Relaxed structures from a DFT study of an interstitial N2 molecule in amorphous In-Ga-Zn oxide (In:Ga:Zn = 3:2:1)

They can include metastable forms and reference structures, such as a clean host or a free molecule. Learned potentials proposed many of the starting structures, and made any amorphous part.

A periodic cell (Ga24In36N2O102Zn12), relaxed in r2SCAN:
176
Lattice="13.0773 0 0 0 13.0773 0 0 0 13.0773" pbc="T T T"
In 1.617 0.597 0.014
O 7.262 1.104 0.024
N 9.601 2.536 0.039
O 10.58 0.155 0.056
In 1.062 3.893 0.308
O 5.314 6.718 0.483
In 10.563 9.404 0.55
O 0.876 10.429 0.549
Ga 11.852 1.173 0.78
In 8.71 12.777 0.84
In 8.866 5.247 0.933
O 12.561 8.18 0.942
O 2.918 4.803 1.061
O 3.18 8.913 1.068
O 2.821 12.361 1.192
O 1.928 2.191 1.335
O 7.663 11.084 1.359
O 0.101 0.125 1.524
O 4.895 1.434 1.467
Zn 7.69 8.51 1.519
Ga 1.246 8.745 1.57
In 6.814 2.408 1.701
O 5.419 4.031 1.803
O 0.189 4.567 2.079
O 10.957 10.884 2.066
O 11.364 2.321 2.16
O 10.425 5.823 2.152
In 12.365 6.448 2.217
O 7.809 6.645 2.185
In 3.626 2.945 2.316
In 12.959 11.301 2.31
Zn 4.269 12.864 2.347
O 8.457 3.663 2.362
O 1.364 7.043 2.415
O 9.535 8.679 2.439
O 6.048 9.235 2.373
In 5.915 5.931 2.504
O 8.881 0.75 2.575
Ga 2.649 5.763 2.635
Ga 4.298 8.656 2.616
Ga 9.672 2.38 2.866
Zn 1.354 0.822 2.965
O 4.138 6.855 3.125
Ga 6.81 10.851 3.148
Ga 12.609 3.301 3.179
O 0.815 9.637 3.159
O 5.867 12.462 3.298
Ga 10.034 10.113 3.517
O 3.211 0.988 3.6
O 6.609 2.24 3.847
In 9.478 6.887 3.753
O 2.94 4.317 3.858
O 8.586 11.144 3.973
O 0.639 2.194 4.06
O 3.681 9.589 4.072
O 0.686 12.243 4.12
O 11.804 7.04 4.211
O 6.277 5.16 4.428
Zn 9.238 13.061 4.363
Ga 6.255 0.634 4.619
O 11.699 3.921 4.596
Zn 12.832 8.668 4.617
Zn 2.018 10.571 4.598
O 9.41 2.27 4.675
In 7.823 3.79 4.763
O 11.204 9.779 4.88
O 6.287 10.415 5.014
Zn 1.798 3.336 5.121
O 9.256 5.356 5.184
Ga 3.282 0.489 5.348
O 10.91 13.038 5.333
O 8.74 8.26 5.354
Ga 4.872 9.384 5.505
Ga 12.734 12.757 5.54
In 4.738 5.77 5.605
O 5.674 7.706 5.649
O 7.688 0.017 5.68
In 11.806 5.549 5.827
O 4.972 0.914 5.909
In 11.069 2.308 5.919
O 1.062 9.415 5.895
Zn 7.815 11.009 5.946
O 2.905 11.874 5.864
O 2.916 6.438 6.096
O 2.469 1.806 6.425
Ga 7.298 7.949 6.469
O 12.746 1.239 6.615
In 10.318 8.938 6.611
O 0.899 3.799 6.807
O 0.222 6.603 6.774
Zn 2.388 8.123 6.767
O 7.98 3.335 6.897
O 3.858 9.492 7.069
O 9.355 10.821 7.109
O 12.661 11.68 7.058
O 4.876 4.322 7.21
O 10.958 3.912 7.255
Zn 1.709 5.444 7.263
O 10.758 6.925 7.262
In 7.913 1.189 7.396
In 9.325 5.264 7.372
Ga 0.498 10.122 7.543
Ga 0.935 2.132 7.59
In 4.199 2.198 7.574
O 7.631 6.454 7.553
Ga 3.483 11.375 7.554
In 10.766 12.353 7.635
O 9.996 1.237 7.654
O 7.123 9.288 7.745
O 11.913 9.236 8.033
Zn 6.583 3.706 8.112
Ga 12.543 7.426 8.234
O 6.087 1.675 8.338
O 1.259 8.483 8.394
O 5.134 11.27 8.412
O 3.654 0.202 8.539
O 1.908 11.05 8.585
O 7.633 12.684 8.863
O 2.346 5.915 8.979
O 5.229 7.24 8.966
Ga 5.578 12.96 9.007
In 10.345 2.72 9.146
In 5.396 9.321 9.12
In 8.365 10.622 9.08
In 4.292 5.268 9.178
Ga 6.922 6.644 9.233
O 0.898 1.405 9.306
O 3.579 3.207 9.282
O 9.658 4.811 9.458
O 6.431 4.83 9.638
O 10.443 11.558 9.569
O 9.531 8.976 9.746
O 12.527 6.671 9.927
In 2.062 12.776 9.927
Zn 11.275 9.772 9.959
O 8.408 2.536 10.075
O 12.122 3.376 10.053
In 2.071 9.211 10.149
O 11.029 0.946 10.454
O 6.898 9.992 10.467
O 5.832 0.147 10.786
Ga 12.703 1.722 10.756
In 11.358 5.152 10.837
In 1.621 5.579 10.825
O 7.814 6.817 10.793
O 13.065 9.512 10.775
In 7.779 0.785 10.863
O 4.069 9.107 10.903
Ga 3.306 2.657 10.977
In 8.129 4.563 10.97
O 3.899 5.626 11.303
Ga 9.001 8.111 11.269
O 2.154 11.04 11.314
Ga 10.56 12.408 11.33
O 3.029 0.846 11.517
O 1.805 3.58 11.46
O 0.365 12.848 11.476
O 1.833 7.604 11.691
O 8.645 12.142 11.737
In 12.754 7.677 11.924
O 4.789 2.804 12.03
Ga 0.192 10.988 11.955
O 10.687 7.969 12.085
O 11.355 10.877 12.139
N 10.109 2.851 12.197
O 9.782 5.293 12.157
O 13.041 5.505 12.26
In 3.924 7.519 12.273
In 6.998 10.702 12.386
In 5.071 0.705 12.598
O 12.895 2.12 12.638
In 5.101 4.691 12.83
O 8.399 9.052 12.815
O 7.252 4.37 12.862
In 3.301 10.761 13.017
O 5.189 11.589 12.972

A periodic cell (Ga24In36N2O102Zn12), relaxed in HSE06:
176
Lattice="13.0773 0 0 0 13.0773 0 0 0 13.0773" pbc="T T T"
In 1.618 0.592 0.01
O 7.245 1.125 0.045
N 9.596 2.526 0.028
O 10.578 0.147 0.07
In 1.047 3.887 0.299
O 5.296 6.717 0.478
In 10.57 9.4 0.551
O 0.859 10.432 0.556
Ga 11.855 1.167 0.781
In 8.694 12.812 0.834
In 8.876 5.247 0.927
O 12.574 8.161 0.93
O 2.888 4.802 1.062
O 3.177 8.934 1.058
O 2.84 12.364 1.158
O 1.914 2.189 1.315
O 7.659 11.124 1.348
O 0.103 0.119 1.522
O 4.879 1.449 1.474
Zn 7.685 8.486 1.521
Ga 1.244 8.747 1.567
In 6.791 2.419 1.71
O 5.41 4.038 1.783
O 0.128 4.568 2.033
O 10.412 5.855 2.149
O 10.983 10.836 2.07
O 11.355 2.318 2.156
In 12.359 6.456 2.222
O 7.792 6.622 2.185
In 3.598 2.969 2.271
O 8.456 3.649 2.323
In 12.964 11.301 2.311
O 1.359 7.044 2.417
O 9.522 8.667 2.444
O 6.049 9.254 2.35
Zn 4.25 12.888 2.361
In 5.905 5.915 2.514
O 8.914 0.732 2.582
Ga 2.651 5.774 2.629
Ga 4.303 8.664 2.595
Ga 9.66 2.376 2.857
Zn 1.331 0.83 2.974
O 4.143 6.866 3.093
Ga 6.811 10.86 3.137
Ga 12.584 3.319 3.168
O 0.822 9.643 3.154
O 5.855 12.459 3.308
Ga 10.03 10.097 3.512
O 3.183 0.977 3.607
O 6.65 2.229 3.84
O 2.916 4.309 3.822
In 9.469 6.879 3.756
O 0.626 2.222 4.035
O 8.59 11.137 3.961
O 3.695 9.583 4.06
O 0.654 12.242 4.125
O 11.813 7.033 4.213
O 6.24 5.125 4.43
Zn 9.243 13.055 4.365
Ga 6.255 0.636 4.616
O 11.717 3.942 4.611
Zn 12.833 8.679 4.604
Zn 2.03 10.561 4.609
O 9.427 2.295 4.668
In 7.814 3.785 4.778
O 11.194 9.763 4.877
O 6.301 10.398 5.002
Zn 1.795 3.33 5.11
O 9.213 5.358 5.175
Ga 3.286 0.491 5.355
O 8.748 8.255 5.37
O 10.892 13.03 5.364
Ga 4.882 9.376 5.491
Ga 12.712 12.751 5.549
O 7.686 0.021 5.677
In 4.769 5.778 5.657
O 5.693 7.703 5.662
In 11.832 5.56 5.834
O 4.971 0.94 5.892
In 11.065 2.323 5.921
O 1.054 9.419 5.903
Zn 7.827 11.01 5.926
O 2.916 11.877 5.868
O 2.944 6.434 6.119
O 2.479 1.801 6.438
Ga 7.309 7.958 6.489
O 12.744 1.254 6.586
In 10.326 8.937 6.606
O 0.927 3.791 6.813
O 0.232 6.594 6.799
Zn 2.387 8.124 6.772
O 7.974 3.322 6.897
O 3.858 9.495 7.039
O 9.353 10.808 7.112
O 12.643 11.686 7.073
O 10.951 3.916 7.246
O 4.884 4.325 7.236
O 10.767 6.924 7.235
Zn 1.725 5.439 7.281
In 7.909 1.177 7.391
In 9.335 5.269 7.359
Ga 0.494 10.13 7.548
Ga 0.934 2.122 7.58
In 4.197 2.191 7.591
O 7.656 6.462 7.564
Ga 3.475 11.351 7.555
In 10.747 12.347 7.637
O 9.985 1.232 7.664
O 7.118 9.286 7.77
O 11.912 9.233 8.031
Zn 6.586 3.684 8.131
Ga 12.547 7.435 8.239
O 6.088 1.66 8.318
O 1.261 8.495 8.406
O 3.66 0.203 8.543
O 5.092 11.248 8.468
O 1.899 11.062 8.582
O 7.611 12.674 8.858
O 2.362 5.89 9.003
O 5.253 7.239 8.983
Ga 5.568 12.949 9.016
In 10.334 2.714 9.143
In 8.363 10.618 9.079
In 4.31 5.267 9.192
Ga 6.941 6.637 9.239
In 5.413 9.314 9.159
O 0.896 1.394 9.296
O 3.625 3.203 9.305
O 9.662 4.802 9.444
O 6.453 4.831 9.646
O 10.42 11.564 9.564
O 9.528 8.993 9.764
O 12.485 6.691 9.925
In 2.07 12.776 9.929
O 12.101 3.357 10.047
Zn 11.273 9.787 9.965
O 8.42 2.535 10.094
In 2.061 9.206 10.163
O 11.037 0.93 10.454
O 6.909 10.01 10.484
Ga 12.7 1.71 10.746
O 5.821 0.212 10.78
In 11.367 5.141 10.817
In 1.655 5.574 10.847
O 7.843 6.821 10.788
O 13.065 9.505 10.792
In 7.765 0.795 10.851
O 4.058 9.082 10.896
Ga 3.314 2.657 10.992
In 8.156 4.576 10.966
O 3.917 5.627 11.307
Ga 9.006 8.126 11.28
O 2.162 11.026 11.312
Ga 10.549 12.41 11.334
O 3.026 0.848 11.518
O 1.816 3.584 11.467
O 0.387 12.835 11.479
O 1.834 7.594 11.69
O 8.633 12.18 11.739
In 12.749 7.662 11.916
Ga 0.191 10.985 11.961
O 4.774 2.81 12.068
O 10.687 7.979 12.101
O 11.35 10.88 12.128
N 10.127 2.829 12.205
O 9.81 5.269 12.157
O 13.053 5.499 12.22
In 3.922 7.515 12.268
In 7.015 10.713 12.397
In 5.071 0.71 12.609
O 12.893 2.104 12.627
O 7.265 4.412 12.839
In 5.137 4.703 12.812
O 8.4 9.061 12.826
O 5.195 11.593 12.924
In 3.316 10.77 13.002
